Relaxed structures: R-3 ZnGeO3(0001) on P42/nmc ZrO2(001)

3 cells of ZnGeO3(0001) on 5 of ZrO2(001), with [1-210] along [110]; the film is strained by +2.4% and −1.5% in the plane and −0.2% along its normal. The learned potential PET-MAD placed the film on the substrate, for up to three pairs of terminations. DFT then relaxed up to 6 Å on each side of the interface, with the rest of the substrate held and the rest of the film rigid, and the same atoms of each slab alone.

The strained slab of R-3 ZnGeO3(0001) alone (24 Ge, 72 O and 24 Zn atoms), relaxed in r2SCAN+rVV10:
120
Lattice="3.5958 3.5958 0 -10.7875 7.1917 0 0 0 30.24" pbc="T T F"
Zn -1.228 4.053 6.902
Zn -6.023 5.252 6.902
Zn -7.222 10.046 6.902
O -0.416 1.083 7.171
O -2.571 2.758 7.165
O 0.583 3.627 7.172
O -4.211 4.826 7.172
O -1.615 5.877 7.171
O -9.006 6.025 7.173
O -6.41 7.075 7.172
O -3.769 7.552 7.166
O -8.563 8.751 7.166
Ge 1.606 4.878 8.124
Ge -3.189 6.077 8.124
Ge -7.984 7.276 8.124
Ge 0.788 2.103 8.28
Ge -4.006 3.301 8.279
Ge -5.205 8.096 8.28
O -0.809 2.341 9.252
O 1.858 3.378 9.27
O -2.937 4.576 9.271
O 0.163 5.387 9.294
O -7.731 5.775 9.27
O -4.631 6.587 9.295
O -2.006 7.136 9.252
O -9.426 7.786 9.294
O -6.801 8.335 9.251
Zn -1.19 4.108 10.083
Zn -5.984 5.306 10.083
Zn -7.183 10.101 10.083
Zn 1.506 4.922 10.998
Zn -3.288 6.12 10.998
Zn -8.083 7.319 10.997
O -0.328 0.838 11.778
O -2.448 3.122 11.777
O 0.138 3.642 11.762
O -4.657 4.84 11.762
O -1.526 5.633 11.778
O -6.321 6.831 11.778
O -3.647 7.917 11.777
O -8.441 9.115 11.777
O -5.855 9.635 11.762
Ge 0.733 2.125 12.68
Ge -4.062 3.324 12.68
Ge -5.26 8.118 12.68
Ge -1.282 4.146 12.975
Ge -6.077 5.345 12.975
Ge -7.275 10.139 12.975
O -0.69 2.628 13.891
O 1.899 3.147 13.879
O -5.484 3.827 13.891
O -2.895 4.346 13.879
O -0.22 5.434 13.878
O -7.69 5.545 13.879
O -5.015 6.632 13.878
O -9.809 7.831 13.878
O -6.683 8.621 13.891
Zn 1.549 4.94 14.651
Zn -3.246 6.139 14.651
Zn -8.04 7.338 14.651
Zn 0.699 2.128 15.593
Zn -4.096 3.327 15.593
Zn -5.294 8.121 15.593
O -0.661 0.845 16.349
O -1.86 5.64 16.349
O -6.654 6.838 16.349
O -2.326 2.836 16.365
O 0.349 3.921 16.364
O -4.446 5.12 16.364
O -9.24 6.318 16.364
O -3.524 7.63 16.365
O -8.319 8.829 16.365
Ge -1.265 4.123 17.267
Ge -6.059 5.321 17.267
Ge -7.258 10.116 17.267
Ge 1.515 4.945 17.561
Ge -3.28 6.144 17.561
Ge -8.075 7.343 17.561
O -1.019 2.637 18.465
O 2.107 3.427 18.478
O -2.688 4.626 18.478
O -0.099 5.145 18.465
O -7.482 5.825 18.478
O -4.893 6.344 18.465
O -2.218 7.431 18.465
O -9.688 7.542 18.465
O -7.012 8.63 18.465
Zn 0.742 2.147 19.242
Zn -4.052 3.345 19.242
Zn -5.251 8.14 19.242
Zn -1.354 4.158 20.156
Zn -6.149 5.357 20.156
Zn -7.347 10.151 20.156
O -2.71 2.879 20.945
O -3.908 7.673 20.945
O -8.703 8.872 20.945
O -0.54 1.129 20.99
O 0.391 3.689 20.97
O -4.403 4.888 20.97
O -1.738 5.923 20.99
O -6.533 7.122 20.99
O -5.602 9.682 20.97
Ge 1.458 4.964 21.961
Ge -3.336 6.162 21.961
Ge -8.13 7.361 21.961
Ge 0.641 2.188 22.116
Ge -4.154 3.387 22.116
Ge -5.352 8.181 22.116
O -0.933 2.389 23.07
O 1.663 3.439 23.069
O -3.132 4.638 23.069
O 0.023 5.508 23.073
O -7.926 5.836 23.069
O -4.772 6.706 23.073
O -2.132 7.183 23.07
O -9.566 7.905 23.073
O -6.926 8.382 23.07
Zn -1.318 4.212 23.338
Zn -6.113 5.411 23.338
Zn -7.311 10.205 23.338
